Relaxed structures from a DFT study of Ge on Ga's site next to interstitial H in Ga2O3 (C2/m)

They can include metastable forms and reference structures, such as a clean host or a free molecule. Learned potentials proposed many of the starting structures, and made any amorphous part.

A periodic cell (Ga67GeHO102, charge +2), relaxed in HSE06:
171
Lattice="-3.3664 -4.563 -11.2802 -1.3865 -12.168 5.6401 -10.8923 6.084 -5.6401" pbc="T T T"
Ga -13.554 1.517 -15.265
O -13.144 -4.546 -13.481
O -13.124 -1.521 -13.485
O -13.138 1.505 -13.478
Ga -10.183 -3.04 -12.933
Ga -10.177 0.002 -12.945
O -9.214 -4.574 -12.634
O -9.196 -1.52 -12.645
Ga -13.46 -6.078 -12.325
Ga -13.396 -3.033 -12.321
Ga -13.381 -0.007 -12.313
O -11.565 -6.073 -11.642
O -5.406 -4.572 -11.638
O -11.54 -3.034 -11.644
O -11.523 -0.003 -11.645
O -13.628 -7.602 -10.916
O -7.457 -6.1 -10.929
O -13.626 -4.541 -10.928
O -7.459 -3.066 -10.905
O -13.601 -1.521 -10.928
Ga -5.537 -6.068 -10.289
Ga -11.71 -10.651 -10.241
Ga -11.762 -7.616 -10.237
Ga -11.748 -4.552 -10.235
Ga -5.587 -3.055 -10.226
Ga -11.694 -1.519 -10.224
Ga -11.697 1.523 -10.23
O -9.84 -7.632 -9.915
O -3.661 -6.091 -9.893
O -9.833 -4.534 -9.916
O -9.785 -1.52 -9.901
O -9.784 1.523 -9.913
Ga -8.926 -6.084 -9.826
Ga -8.813 -9.133 -9.615
Ga -8.801 -3.037 -9.608
Ga -8.799 0.003 -9.618
O -12.044 -12.166 -9.074
O -12.066 -9.136 -9.075
O -12.062 -6.081 -9.084
O -12.061 -3.035 -9.075
O -5.922 -1.546 -9.061
O -12.043 0.002 -9.08
O -12.041 3.04 -9.072
O -5.923 -7.581 -8.991
O -5.946 -4.623 -9.042
H -7.373 -5.957 -8.134
O -8.321 -6.062 -7.984
O -8.33 -12.171 -7.852
O -8.353 -9.118 -7.836
O -8.356 -3.044 -7.827
O -8.343 0.011 -7.843
Ga -5.458 -13.69 -7.299
Ga -5.49 -10.661 -7.311
Ga -11.587 -9.126 -7.309
Ge -5.418 -7.612 -7.31
Ga -11.618 -6.081 -7.31
Ga -5.419 -4.542 -7.284
Ga -11.592 -3.042 -7.304
Ga -5.457 -1.521 -7.288
Ga -11.585 -0.002 -7.305
Ga -11.586 3.041 -7.296
O -10.585 -7.588 -7.053
O -4.483 -12.154 -7.009
O -10.585 -10.637 -7.008
O -4.51 -9.078 -7.032
O -4.488 -6.147 -7.021
O -10.588 -4.576 -7.041
O -4.454 -3.04 -6.996
O -10.599 -1.524 -7.008
O -10.604 1.521 -6.999
O -10.603 4.562 -7.005
Ga -8.676 -13.694 -6.691
Ga -8.68 -10.671 -6.693
Ga -2.531 -3.04 -6.684
Ga -8.687 -1.492 -6.687
Ga -8.685 1.529 -6.682
Ga -8.731 -7.676 -6.622
Ga -8.732 -4.476 -6.599
O -6.755 -7.556 -6.14
O -6.8 -13.697 -5.997
O -6.802 -10.627 -5.995
O -12.925 -9.129 -6.008
O -12.938 -6.087 -6.008
O -6.809 -4.594 -6.035
O -6.803 -1.53 -5.994
O -6.797 1.52 -5.99
O -8.84 -12.165 -5.276
O -8.822 -9.105 -5.254
O -8.837 -6.102 -5.339
O -2.706 -4.578 -5.284
O -8.853 -3.038 -5.251
O -2.704 -1.529 -5.276
O -8.855 0.007 -5.272
O -8.843 3.044 -5.277
Ga -6.966 -12.196 -4.579
Ga -13.098 -7.606 -4.592
Ga -6.936 -6.048 -4.587
Ga -6.953 -3.01 -4.573
Ga -6.961 0.017 -4.585
Ga -6.952 3.045 -4.589
Ga -6.955 -9.181 -4.537
O -5.067 -15.23 -4.253
O -5.059 -12.174 -4.269
O -5.047 -9.123 -4.304
O -11.171 -7.606 -4.301
O -5.03 -6.079 -4.301
O -11.17 -4.564 -4.298
O -5.044 -3.046 -4.268
O -11.193 -1.511 -4.272
O -5.045 -0.003 -4.259
O -11.204 1.535 -4.25
Ga -4.079 -13.7 -3.977
Ga -4.071 -10.654 -3.979
Ga -10.2 -9.125 -3.965
Ga -4.049 -7.607 -3.982
Ga -10.194 -6.085 -3.996
Ga -4.041 -4.56 -3.977
Ga -10.218 -3.031 -3.963
Ga -4.051 -1.521 -3.985
Ga -10.206 0.009 -3.985
Ga -10.18 3.04 -3.991
O -7.265 -7.596 -3.484
O -7.303 -10.675 -3.413
O -7.299 -4.55 -3.444
O -7.314 -1.505 -3.433
O -7.297 1.529 -3.421
O -3.6 -13.695 -2.208
O -3.605 -10.651 -2.211
O -9.726 -9.121 -2.202
O -3.603 -7.608 -2.211
O -9.732 -6.083 -2.225
O -3.596 -4.564 -2.199
O -9.749 -3.032 -2.198
O -3.584 -1.529 -2.208
O -3.588 1.518 -2.208
Ga -6.841 -7.599 -1.677
Ga -6.849 -4.554 -1.656
Ga -6.862 -1.513 -1.666
Ga -6.836 -10.654 -1.634
O -5.851 -12.176 -1.361
O -5.854 -9.121 -1.395
O -5.855 -6.076 -1.39
O -11.992 -4.561 -1.369
O -5.863 -3.03 -1.363
Ga -3.937 -9.132 -1.052
Ga -3.943 -6.094 -1.054
Ga -10.081 -4.565 -1.055
Ga -3.943 -3.047 -1.062
Ga -3.929 0.001 -1.073
Ga -3.937 -12.172 -1.048
Ga -10.069 -7.599 -1.049
O -2.042 -9.131 -0.37
O -8.18 -7.599 -0.375
O -2.047 -6.082 -0.372
O -8.199 -4.562 -0.369
O -2.038 -3.041 -0.328
O -4.097 -10.647 0.357
O -4.095 -7.601 0.354
O -10.24 -6.088 0.356
O -4.092 -4.542 0.379
Ga -2.207 -10.648 1.041
Ga -2.211 -7.614 1.039
Ga -2.202 -4.592 1.006
O -6.426 -9.128 1.366
O -6.428 -6.086 1.369
Ga -5.439 -10.649 1.655
Ga -5.439 -7.609 1.652
O -2.533 -12.168 2.201
O -2.535 -9.128 2.202
O -2.553 -6.073 2.197
Ga -2.077 -12.167 3.973

A periodic cell (Ga67GeHO102), relaxed in HSE06:
171
Lattice="-3.3664 -4.563 -11.2802 -1.3865 -12.168 5.6401 -10.8923 6.084 -5.6401" pbc="T T T"
Ga -13.565 1.524 -15.262
O -13.114 -4.564 -13.478
O -13.103 -1.519 -13.487
O -13.109 1.525 -13.486
Ga -10.197 -3.023 -12.951
Ga -10.198 0.042 -12.938
O -9.221 -1.493 -12.654
O -9.212 -4.547 -12.649
Ga -13.443 -6.09 -12.328
Ga -13.441 -3.039 -12.328
Ga -13.438 -0.001 -12.327
O -11.547 -6.08 -11.664
O -11.548 -3.046 -11.667
O -5.41 -4.561 -11.64
O -11.546 0.006 -11.644
O -13.6 -7.606 -10.923
O -7.457 -6.084 -10.92
O -13.601 -4.573 -10.895
O -7.463 -3.039 -10.918
O -13.598 -1.522 -10.921
Ga -11.678 -7.643 -10.282
Ga -11.696 -4.556 -10.272
Ga -11.716 -10.653 -10.228
Ga -5.572 -6.086 -10.233
Ga -5.577 -3.039 -10.234
Ga -11.696 -1.513 -10.243
Ga -11.709 1.517 -10.234
O -9.769 -7.616 -9.942
O -3.658 -6.082 -9.911
O -9.786 -4.569 -9.904
O -9.781 -1.52 -9.921
O -9.796 1.517 -9.903
Ga -8.8 -9.133 -9.626
Ga -8.801 -6.093 -9.62
Ga -8.803 -3.043 -9.616
Ga -8.806 -0.002 -9.611
O -12.048 -12.164 -9.071
O -12.041 -9.123 -9.086
O -5.904 -7.611 -9.077
O -11.947 -6.152 -9.123
O -5.904 -4.563 -9.076
O -11.998 -3.025 -9.116
O -5.922 -1.519 -9.08
O -12.043 -0.004 -9.075
O -12.048 3.034 -9.073
O -8.293 -6.098 -7.858
O -8.31 -3.038 -7.85
O -8.374 -12.145 -7.839
O -8.417 -9.086 -7.833
O -8.362 -0.014 -7.835
H -12.638 -4.649 -7.61
Ga -5.453 -13.688 -7.284
Ga -5.455 -10.646 -7.302
Ga -11.608 -9.039 -7.308
Ga -5.456 -7.608 -7.299
Ge -11.705 -5.884 -7.345
Ga -5.429 -4.567 -7.307
Ga -11.62 -3.134 -7.307
Ga -5.482 -1.533 -7.303
Ga -11.584 -0.044 -7.299
Ga -11.588 3.02 -7.297
O -4.467 -12.165 -7.006
O -10.626 -10.58 -7.009
O -4.463 -9.128 -7.012
O -10.716 -7.418 -7.049
O -4.458 -6.092 -7.011
O -10.463 -4.605 -6.969
O -4.463 -3.037 -7.016
O -10.622 -1.585 -7.013
O -10.608 1.494 -7.009
O -10.606 4.549 -7.009
Ga -8.695 -13.677 -6.685
Ga -8.71 -10.622 -6.683
Ga -8.713 -7.563 -6.678
Ga -8.598 -4.569 -6.696
Ga -2.55 -3.039 -6.686
Ga -8.708 -1.539 -6.68
Ga -8.695 1.511 -6.679
O -6.808 -13.681 -6.002
O -6.811 -10.631 -6.014
O -12.941 -9.125 -6.004
O -6.796 -7.607 -6.002
O -12.924 -6.171 -5.967
O -6.768 -4.568 -6
O -6.808 -1.526 -5.996
O -6.804 1.519 -6.005
O -8.857 -12.15 -5.276
O -8.873 -9.097 -5.286
O -8.828 -6.103 -5.265
O -2.71 -4.563 -5.277
O -8.834 -3.042 -5.266
O -2.726 -1.524 -5.275
O -8.859 -0.006 -5.273
O -8.854 3.042 -5.274
Ga -6.97 -12.164 -4.598
Ga -6.963 -9.114 -4.607
Ga -13.093 -7.619 -4.584
Ga -6.946 -6.094 -4.582
Ga -6.957 -3.034 -4.583
Ga -6.963 0.001 -4.602
Ga -6.964 3.042 -4.594
O -5.046 -15.206 -4.27
O -5.057 -12.178 -4.289
O -5.05 -9.114 -4.287
O -11.177 -7.615 -4.265
O -5.035 -6.086 -4.265
O -11.192 -4.568 -4.28
O -5.044 -3.044 -4.267
O -11.185 -1.523 -4.26
O -5.051 0 -4.26
O -11.183 1.519 -4.268
Ga -4.054 -13.688 -3.985
Ga -4.091 -10.647 -3.994
Ga -10.196 -9.132 -3.968
Ga -4.046 -7.607 -3.981
Ga -10.196 -6.088 -3.991
Ga -4.052 -4.562 -3.979
Ga -10.196 -3.046 -3.99
Ga -4.064 -1.521 -3.975
Ga -10.199 -0.003 -3.974
Ga -10.199 3.043 -3.979
O -7.296 -10.637 -3.443
O -7.296 -7.608 -3.428
O -7.29 -4.565 -3.437
O -7.294 -1.513 -3.433
O -7.298 1.523 -3.44
O -3.597 -13.675 -2.206
O -3.779 -10.653 -2.191
O -9.739 -9.135 -2.196
O -3.599 -7.616 -2.202
O -9.748 -6.087 -2.21
O -3.598 -4.563 -2.204
O -9.746 -3.048 -2.211
O -3.597 -1.516 -2.203
O -3.602 1.531 -2.199
Ga -6.841 -10.643 -1.664
Ga -6.847 -7.597 -1.653
Ga -6.825 -4.558 -1.667
Ga -6.826 -1.507 -1.665
O -5.892 -12.183 -1.352
O -5.847 -6.082 -1.372
O -11.995 -4.566 -1.368
O -5.844 -3.034 -1.381
O -5.876 -9.115 -1.34
Ga -10.081 -4.567 -1.054
Ga -3.988 -12.182 -1.022
Ga -3.959 -9.121 -1.028
Ga -10.08 -7.608 -1.046
Ga -3.93 -6.087 -1.047
Ga -3.93 -3.04 -1.047
Ga -3.932 0.006 -1.042
O -8.193 -7.599 -0.359
O -2.042 -6.092 -0.365
O -8.18 -4.566 -0.378
O -2.041 -3.046 -0.365
O -2.06 -9.109 -0.322
O -4.096 -10.667 0.382
O -4.11 -7.605 0.368
O -10.239 -6.079 0.363
O -4.089 -4.57 0.362
Ga -2.208 -7.609 1.046
Ga -2.201 -4.567 1.041
Ga -2.224 -10.638 1.087
O -6.436 -9.128 1.379
O -6.433 -6.083 1.366
Ga -5.453 -10.648 1.671
Ga -5.451 -7.605 1.663
O -2.545 -12.174 2.216
O -2.559 -9.12 2.228
O -2.552 -6.084 2.205
Ga -2.084 -12.178 3.989

A periodic cell (Ga67GeHO102, charge +2), relaxed in DD-r2SCAN (26.5% exact exchange):
171
Lattice="-3.3153 -4.5262 -11.2031 -1.3831 -12.0698 5.6015 -10.7797 6.0349 -5.6015" pbc="T T T"
Ga -13.395 1.504 -15.159
O -12.989 -4.511 -13.388
O -12.972 -1.51 -13.391
O -12.984 1.493 -13.385
Ga -10.064 0.002 -12.855
Ga -10.071 -3.016 -12.843
O -9.086 -1.508 -12.559
O -9.104 -4.538 -12.547
Ga -13.31 -6.031 -12.239
Ga -13.251 -3.011 -12.235
Ga -13.235 -0.007 -12.227
O -11.434 -6.025 -11.557
O -5.334 -4.536 -11.551
O -11.41 -3.01 -11.56
O -11.394 -0.003 -11.561
O -7.371 -6.052 -10.851
O -13.483 -4.505 -10.856
O -13.458 -1.509 -10.856
O -13.484 -7.542 -10.845
O -7.373 -3.042 -10.832
Ga -11.585 -10.566 -10.17
Ga -11.637 -7.557 -10.166
Ga -5.471 -6.021 -10.215
Ga -11.624 -4.515 -10.164
Ga -5.518 -3.031 -10.154
Ga -11.57 -1.507 -10.155
Ga -11.572 1.51 -10.16
O -9.734 -7.573 -9.842
Ga -8.827 -6.036 -9.754
O -3.612 -6.042 -9.82
O -9.727 -4.496 -9.844
O -9.68 -1.507 -9.829
O -9.678 1.51 -9.842
Ga -8.696 0.002 -9.551
Ga -8.71 -9.062 -9.548
Ga -8.699 -3.012 -9.541
O -11.925 -12.068 -9.01
O -11.947 -9.064 -9.011
O -11.942 -6.032 -9.022
O -5.881 -4.587 -8.974
O -11.942 -3.01 -9.012
O -5.859 -1.534 -8.997
O -11.924 0.001 -9.016
O -11.921 3.015 -9.008
O -5.855 -7.521 -8.926
H -7.283 -5.893 -8.086
O -8.224 -6.012 -7.927
O -8.231 -12.073 -7.797
O -8.252 -9.044 -7.783
O -8.257 -3.02 -7.774
O -8.244 0.009 -7.788
Ga -5.428 -10.578 -7.259
Ga -11.471 -9.052 -7.258
Ge -5.355 -7.552 -7.256
Ga -11.503 -6.032 -7.26
Ga -11.476 -3.018 -7.253
Ga -11.469 -0.004 -7.254
Ga -5.399 -13.582 -7.247
Ga -5.354 -4.503 -7.229
Ga -5.398 -1.506 -7.237
Ga -11.471 3.014 -7.245
O -4.426 -12.059 -6.962
O -10.472 -10.551 -6.962
O -4.451 -9.008 -6.983
O -10.472 -7.526 -7.007
O -4.431 -6.097 -6.973
O -10.476 -4.54 -6.995
O -10.486 -1.513 -6.962
O -10.491 1.507 -6.953
O -10.49 4.524 -6.959
O -4.396 -3.011 -6.948
Ga -8.581 -13.583 -6.643
Ga -8.585 -10.583 -6.645
Ga -8.635 -7.612 -6.579
Ga -8.637 -4.443 -6.556
Ga -2.493 -3.013 -6.636
Ga -8.593 -1.482 -6.639
Ga -8.591 1.515 -6.636
O -6.678 -7.498 -6.092
O -12.791 -9.056 -5.962
O -12.804 -6.038 -5.961
O -6.731 -4.557 -5.991
O -6.723 -13.587 -5.95
O -6.724 -10.542 -5.949
O -6.726 -1.518 -5.948
O -6.721 1.507 -5.944
O -8.746 -6.053 -5.304
O -2.675 -4.542 -5.25
O -8.751 -12.068 -5.242
O -8.733 -9.032 -5.222
O -8.763 -3.014 -5.219
O -2.672 -1.516 -5.241
O -8.765 0.007 -5.239
O -8.754 3.019 -5.245
Ga -12.968 -7.544 -4.559
Ga -6.865 -6 -4.554
Ga -6.889 0.017 -4.553
Ga -6.881 3.019 -4.557
Ga -6.895 -12.097 -4.546
Ga -6.884 -9.106 -4.508
Ga -6.882 -2.987 -4.542
O -4.994 -9.048 -4.271
O -11.06 -7.545 -4.268
O -4.978 -6.031 -4.268
O -11.059 -4.528 -4.265
O -5.014 -15.107 -4.219
O -5.006 -12.076 -4.235
O -4.991 -3.022 -4.234
O -11.082 -1.499 -4.238
O -4.993 -0.004 -4.224
O -11.093 1.522 -4.216
Ga -3.998 -7.545 -3.95
Ga -10.085 -6.036 -3.968
Ga -4.001 -1.51 -3.954
Ga -10.097 0.008 -3.956
Ga -10.072 3.016 -3.962
Ga -4.029 -13.59 -3.948
Ga -4.021 -10.567 -3.95
Ga -10.092 -9.052 -3.938
Ga -3.991 -4.524 -3.947
Ga -10.109 -3.007 -3.935
O -7.199 -7.535 -3.458
O -7.236 -10.588 -3.388
O -7.232 -4.514 -3.418
O -7.248 -1.493 -3.409
O -7.231 1.516 -3.396
O -3.553 -13.582 -2.192
O -3.559 -10.564 -2.194
O -9.623 -9.048 -2.187
O -3.557 -7.546 -2.193
O -9.628 -6.036 -2.209
O -3.551 -4.528 -2.182
O -9.644 -3.01 -2.182
O -3.54 -1.517 -2.19
O -3.543 1.505 -2.19
Ga -6.78 -7.537 -1.665
Ga -6.8 -1.502 -1.655
Ga -6.774 -10.566 -1.623
Ga -6.787 -4.517 -1.643
O -5.792 -12.076 -1.353
O -5.795 -9.047 -1.387
O -5.796 -6.026 -1.381
O -11.875 -4.526 -1.361
O -5.803 -3.006 -1.354
Ga -3.903 -3.023 -1.051
Ga -3.89 0.001 -1.061
Ga -3.897 -12.073 -1.038
Ga -3.898 -9.058 -1.041
Ga -9.972 -7.539 -1.041
Ga -3.902 -6.045 -1.043
Ga -9.983 -4.53 -1.047
O -2.02 -9.058 -0.362
O -8.1 -7.539 -0.367
O -2.025 -6.033 -0.363
O -8.119 -4.526 -0.361
O -2.017 -3.017 -0.321
O -4.062 -10.561 0.354
O -4.061 -7.54 0.351
O -10.147 -6.039 0.35
O -4.058 -4.505 0.375
Ga -2.189 -10.562 1.036
Ga -2.193 -7.553 1.033
Ga -2.185 -4.555 1.003
O -6.371 -9.055 1.362
O -6.373 -6.039 1.364
Ga -5.386 -10.564 1.647
Ga -5.387 -7.549 1.644
O -2.521 -12.07 2.188
O -2.523 -9.055 2.189
O -2.539 -6.024 2.185
Ga -2.071 -12.07 3.949

A periodic cell (Ga67GeHO102), relaxed in DD-r2SCAN (26.5% exact exchange):
171
Lattice="-3.3153 -4.5262 -11.2031 -1.3831 -12.0698 5.6015 -10.7797 6.0349 -5.6015" pbc="T T T"
Ga -13.404 1.51 -15.158
O -12.957 -4.529 -13.386
O -12.945 -1.508 -13.396
O -12.952 1.511 -13.395
Ga -10.081 -3 -12.863
Ga -10.082 0.04 -12.851
O -9.099 -4.512 -12.565
O -9.107 -1.483 -12.571
Ga -13.291 -6.042 -12.243
Ga -13.289 -3.015 -12.244
Ga -13.285 -0.002 -12.243
O -11.413 -6.033 -11.579
O -5.334 -4.526 -11.558
O -11.414 -3.023 -11.584
O -11.412 0.005 -11.562
O -13.452 -7.546 -10.851
O -13.45 -1.511 -10.851
O -7.368 -6.036 -10.849
O -13.454 -4.538 -10.823
O -7.375 -3.016 -10.847
Ga -11.587 -10.569 -10.16
Ga -11.55 -7.582 -10.211
Ga -5.501 -6.039 -10.164
Ga -11.568 -4.521 -10.201
Ga -5.506 -3.017 -10.165
Ga -11.566 -1.501 -10.175
Ga -11.58 1.503 -10.165
O -9.66 -7.556 -9.871
O -9.671 -1.509 -9.852
O -3.607 -6.035 -9.841
O -9.676 -4.533 -9.834
O -9.686 1.504 -9.833
Ga -8.692 -9.061 -9.56
Ga -8.693 -6.045 -9.554
Ga -8.697 -3.02 -9.549
Ga -8.699 -0.003 -9.546
O -11.823 -6.105 -9.056
O -11.873 -3 -9.055
O -11.925 -12.068 -9.009
O -11.916 -9.051 -9.022
O -5.839 -7.552 -9.015
O -5.837 -4.528 -9.014
O -5.857 -1.508 -9.019
O -11.919 -0.005 -9.014
O -11.925 3.008 -9.011
O -8.271 -12.049 -7.787
O -8.313 -9.015 -7.781
O -8.191 -6.05 -7.805
O -8.208 -3.015 -7.797
O -8.26 -0.015 -7.782
H -12.5 -4.608 -7.555
Ga -5.394 -10.562 -7.253
Ga -11.486 -8.967 -7.258
Ge -11.581 -5.837 -7.294
Ga -5.367 -4.532 -7.257
Ga -11.502 -3.112 -7.258
Ga -5.422 -1.523 -7.254
Ga -5.392 -13.579 -7.235
Ga -5.395 -7.548 -7.25
Ga -11.464 -0.047 -7.25
Ga -11.468 2.994 -7.248
O -4.408 -12.068 -6.961
O -10.509 -10.496 -6.964
O -4.404 -9.056 -6.967
O -10.596 -7.359 -7.002
O -4.399 -6.045 -6.967
O -4.404 -3.014 -6.971
O -10.506 -1.576 -6.967
O -10.491 1.479 -6.964
O -10.49 4.511 -6.965
O -10.347 -4.571 -6.924
Ga -8.598 -13.568 -6.639
Ga -8.612 -10.539 -6.638
Ga -8.618 -7.503 -6.633
Ga -8.5 -4.533 -6.649
Ga -2.51 -3.015 -6.64
Ga -8.611 -1.529 -6.633
Ga -8.598 1.497 -6.633
O -6.729 -13.572 -5.959
O -6.732 -10.546 -5.97
O -12.803 -9.052 -5.96
O -6.718 -7.547 -5.958
O -6.687 -4.533 -5.954
O -6.729 -1.516 -5.95
O -6.725 1.505 -5.96
O -12.786 -6.122 -5.928
O -8.781 -9.025 -5.254
O -8.764 -12.052 -5.245
O -8.735 -6.054 -5.232
O -2.675 -4.527 -5.246
O -8.742 -3.02 -5.233
O -2.689 -1.512 -5.242
O -8.767 -0.009 -5.241
O -8.763 3.016 -5.242
Ga -6.897 -12.067 -4.567
Ga -6.891 -9.042 -4.576
Ga -12.961 -7.559 -4.554
Ga -6.872 -6.046 -4.551
Ga -6.882 -3.011 -4.552
Ga -6.889 -0.001 -4.571
Ga -6.89 3.016 -4.564
O -5.003 -12.083 -4.26
O -4.996 -9.04 -4.258
O -4.991 -15.085 -4.239
O -11.064 -7.554 -4.233
O -4.98 -6.039 -4.233
O -11.08 -4.532 -4.25
O -4.988 -3.021 -4.235
O -11.073 -1.512 -4.228
O -4.996 -0.002 -4.228
O -11.07 1.505 -4.236
Ga -4.002 -13.579 -3.959
Ga -4.042 -10.562 -3.968
Ga -3.993 -7.548 -3.954
Ga -10.086 -6.04 -3.964
Ga -3.999 -4.527 -3.953
Ga -10.086 -3.023 -3.963
Ga -10.089 3.016 -3.951
Ga -10.086 -9.06 -3.941
Ga -4.011 -1.51 -3.948
Ga -10.088 -0.004 -3.946
O -7.226 -10.553 -3.419
O -7.228 -7.547 -3.405
O -7.22 -4.529 -3.413
O -7.225 -1.503 -3.409
O -7.23 1.508 -3.417
O -3.55 -13.565 -2.192
O -3.745 -10.569 -2.178
O -9.633 -9.063 -2.181
O -3.552 -7.557 -2.188
O -9.642 -6.04 -2.196
O -3.549 -4.528 -2.19
O -9.641 -3.025 -2.196
O -3.548 -1.506 -2.189
O -3.554 1.517 -2.185
Ga -6.776 -10.559 -1.653
Ga -6.76 -4.522 -1.656
Ga -6.761 -1.496 -1.654
Ga -6.784 -7.536 -1.642
O -5.785 -6.034 -1.366
O -11.875 -4.531 -1.362
O -5.782 -3.011 -1.373
O -5.832 -12.088 -1.344
O -5.816 -9.042 -1.332
Ga -3.946 -12.085 -1.016
Ga -3.918 -9.049 -1.021
Ga -9.979 -7.548 -1.039
Ga -3.888 -6.039 -1.041
Ga -9.98 -4.532 -1.047
Ga -3.887 -3.017 -1.039
Ga -3.89 0.004 -1.035
O -8.112 -7.539 -0.353
O -2.018 -6.044 -0.359
O -8.097 -4.531 -0.372
O -2.017 -3.023 -0.359
O -2.037 -9.036 -0.317
O -4.058 -10.583 0.375
O -4.072 -7.544 0.361
O -10.144 -6.031 0.356
O -4.052 -4.534 0.355
Ga -2.189 -7.548 1.038
Ga -2.181 -4.532 1.033
Ga -2.205 -10.553 1.077
O -6.379 -9.056 1.373
O -6.374 -6.036 1.359
Ga -5.397 -10.564 1.659
Ga -5.396 -7.545 1.651
O -2.529 -12.077 2.199
O -2.545 -9.048 2.213
O -2.538 -6.036 2.19
Ga -2.074 -12.081 3.96

A periodic cell (Ga67GeHO102, charge +2), relaxed in r2SCAN:
171
Lattice="-3.3555 -4.5596 -11.2827 -1.3864 -12.1589 5.6413 -10.8701 6.0794 -5.6413" pbc="T T T"
Ga -13.517 1.516 -15.265
O -13.097 -4.544 -13.483
O -13.078 -1.521 -13.487
O -13.092 1.505 -13.48
Ga -10.165 -3.038 -12.938
Ga -10.159 0.002 -12.949
O -9.173 -1.519 -12.651
O -9.19 -4.571 -12.638
Ga -13.429 -6.075 -12.328
Ga -13.367 -3.033 -12.324
Ga -13.352 -0.007 -12.316
O -11.536 -6.07 -11.637
O -5.389 -4.568 -11.632
O -11.512 -3.033 -11.639
O -11.495 -0.003 -11.64
O -13.603 -7.598 -10.924
O -7.441 -6.096 -10.932
O -13.601 -4.539 -10.936
O -7.444 -3.064 -10.912
O -13.575 -1.52 -10.935
Ga -5.524 -6.065 -10.287
Ga -11.687 -10.644 -10.241
Ga -11.74 -7.612 -10.237
Ga -11.727 -4.548 -10.235
Ga -5.574 -3.052 -10.226
Ga -11.671 -1.518 -10.225
Ga -11.674 1.521 -10.231
O -9.823 -7.629 -9.909
O -3.651 -6.086 -9.887
O -9.816 -4.529 -9.911
O -9.766 -1.519 -9.897
O -9.765 1.521 -9.909
Ga -8.909 -6.081 -9.826
Ga -8.789 -9.128 -9.614
Ga -8.777 -3.035 -9.606
Ga -8.775 0.002 -9.616
O -12.038 -12.157 -9.075
O -12.06 -9.13 -9.076
O -12.055 -6.077 -9.086
O -12.055 -3.033 -9.076
O -5.925 -1.544 -9.062
O -12.036 0.001 -9.08
O -12.034 3.037 -9.073
O -5.923 -7.576 -8.992
O -5.947 -4.62 -9.039
H -7.348 -5.943 -8.143
O -8.299 -6.057 -7.983
O -8.295 -12.161 -7.851
O -8.318 -9.111 -7.837
O -8.321 -3.043 -7.828
O -8.308 0.009 -7.843
Ga -5.451 -13.681 -7.302
Ga -5.482 -10.656 -7.313
Ga -11.569 -9.119 -7.312
Ge -5.406 -7.608 -7.309
Ga -11.601 -6.076 -7.313
Ga -5.407 -4.536 -7.284
Ga -11.574 -3.04 -7.307
Ga -5.45 -1.518 -7.291
Ga -11.566 -0.003 -7.308
Ga -11.568 3.037 -7.299
O -10.563 -7.582 -7.059
O -4.469 -12.148 -7.014
O -10.562 -10.629 -7.014
O -4.492 -9.077 -7.034
O -4.471 -6.14 -7.023
O -10.567 -4.573 -7.046
O -4.44 -3.034 -7
O -10.576 -1.524 -7.014
O -10.58 1.519 -7.004
O -10.579 4.558 -7.01
Ga -8.657 -13.683 -6.691
Ga -8.661 -10.661 -6.692
Ga -2.521 -3.036 -6.684
Ga -8.669 -1.494 -6.687
Ga -8.666 1.526 -6.684
Ga -8.711 -7.667 -6.628
Ga -8.713 -4.477 -6.604
O -6.739 -7.555 -6.127
O -6.782 -13.688 -5.99
O -6.783 -10.622 -5.988
O -12.896 -9.122 -6.001
O -12.91 -6.082 -6
O -6.79 -4.589 -6.029
O -6.785 -1.528 -5.988
O -6.78 1.519 -5.984
O -8.826 -12.157 -5.282
O -8.808 -9.101 -5.262
O -8.822 -6.098 -5.343
O -2.703 -4.574 -5.29
O -8.839 -3.034 -5.258
O -2.7 -1.527 -5.281
O -8.84 0.007 -5.279
O -8.828 3.042 -5.284
Ga -6.953 -12.185 -4.578
Ga -13.073 -7.6 -4.59
Ga -6.924 -6.044 -4.584
Ga -6.94 -3.01 -4.574
Ga -6.948 0.016 -4.584
Ga -6.939 3.042 -4.588
Ga -6.942 -9.171 -4.539
O -5.05 -12.165 -4.263
O -5.037 -9.115 -4.299
O -11.151 -7.601 -4.296
O -5.021 -6.075 -4.295
O -11.15 -4.561 -4.293
O -5.035 -3.044 -4.262
O -11.173 -1.51 -4.266
O -5.037 -0.003 -4.252
O -5.058 -15.218 -4.247
O -11.184 1.533 -4.244
Ga -4.066 -13.69 -3.973
Ga -4.058 -10.645 -3.975
Ga -10.175 -9.119 -3.963
Ga -4.034 -7.601 -3.976
Ga -10.168 -6.081 -3.993
Ga -4.027 -4.557 -3.973
Ga -10.192 -3.029 -3.96
Ga -4.037 -1.521 -3.981
Ga -10.18 0.008 -3.982
Ga -10.154 3.038 -3.988
O -7.269 -7.59 -3.482
O -7.306 -10.665 -3.413
O -7.302 -4.547 -3.443
O -7.317 -1.505 -3.433
O -7.3 1.527 -3.421
O -3.574 -13.683 -2.206
O -3.58 -10.642 -2.209
O -9.69 -9.115 -2.202
O -3.578 -7.602 -2.209
O -9.696 -6.08 -2.223
O -3.571 -4.561 -2.197
O -9.712 -3.031 -2.197
O -3.56 -1.528 -2.206
O -3.564 1.517 -2.206
Ga -6.834 -7.593 -1.678
Ga -6.841 -4.551 -1.657
Ga -6.854 -1.513 -1.669
Ga -6.828 -10.644 -1.638
O -5.838 -12.166 -1.365
O -5.841 -9.114 -1.399
O -5.842 -6.071 -1.393
O -11.968 -4.558 -1.373
O -5.849 -3.028 -1.365
Ga -3.934 -6.089 -1.052
Ga -10.061 -4.563 -1.055
Ga -3.934 -3.045 -1.06
Ga -3.921 0.001 -1.071
Ga -3.929 -12.162 -1.047
Ga -3.929 -9.125 -1.05
Ga -10.05 -7.595 -1.049
O -2.036 -9.125 -0.362
O -8.162 -7.594 -0.367
O -2.04 -6.079 -0.364
O -8.182 -4.559 -0.361
O -2.032 -3.039 -0.321
O -4.093 -10.64 0.354
O -4.092 -7.596 0.351
O -10.225 -6.084 0.35
O -4.088 -4.539 0.375
Ga -2.205 -10.641 1.044
Ga -2.208 -7.609 1.041
Ga -2.2 -4.588 1.011
O -6.417 -9.122 1.374
O -6.42 -6.083 1.376
Ga -5.425 -10.642 1.66
Ga -5.425 -7.604 1.659
O -2.548 -12.159 2.203
O -2.549 -9.122 2.204
O -2.566 -6.069 2.199
Ga -2.081 -12.159 3.974
